Relaxed crystal structures

K2TeO3 (P-3), relaxed in HSE06:
{"group": "P-3", "cell": {"a": 6.337, "c": 7.125}, "sites": [["K", "1a", 0, 0, 0], ["K", "1b", 0, 0, 0.5], ["K", "2d", "1/3", "2/3", 0.1238], ["Te", "2d", "1/3", "2/3", 0.6457], ["O", "6g", 0.1059, 0.3824, 0.7632]]}

Rb2TeO3 (P-3), relaxed in HSE06:
{"group": "P-3", "cell": {"a": 6.576, "c": 7.53}, "sites": [["Rb", "1a", 0, 0, 0], ["Rb", "1b", 0, 0, 0.5], ["Rb", "2d", "1/3", "2/3", 0.1304], ["Te", "2d", "1/3", "2/3", 0.6553], ["O", "6g", 0.1209, 0.3888, 0.7653]]}

KNaTe (Pnma), relaxed in HSE06:
{"group": "Pnma", "cell": {"a": 8.6, "b": 5.125, "c": 9.309}, "sites": [["K", "4c", 0.0143, 0.25, 0.1857], ["Na", "4c", 0.145, 0.25, 0.573], ["Te", "4c", 0.2771, 0.25, 0.8923]]}

CsSmZnTe3 (Cmcm), relaxed in HSE06:
{"group": "Cmcm", "cell": {"a": 4.481, "b": 17.206, "c": 11.881}, "sites": [["Cs", "4c", 0, 0.2536, 0.25], ["Sm", "4a", 0, 0, 0], ["Zn", "4c", 0, 0.5356, 0.25], ["Te", "4c", 0, 0.9402, 0.25], ["Te", "8f", 0, 0.3804, 0.563]]}

KSmTe2 (R-3m), relaxed in HSE06:
{"group": "R-3m", "cell": {"a": 4.563, "c": 24.617}, "sites": [["K", "3a", 0, 0, 0], ["Sm", "3b", 0, 0, 0.5], ["Te", "6c", 0, 0, 0.2373]]}

OsSbTe (P21/c), relaxed in HSE06:
{"group": "P2_1/c", "cell": {"a": 6.609, "b": 6.529, "c": 6.683, "beta": 113.7}, "sites": [["Os", "4e", 0.2227, 0.0005, 0.2033], ["Sb", "4e", 0.3592, 0.1387, 0.6148], ["Te", "4e", 0.1537, 0.6339, 0.316]]}
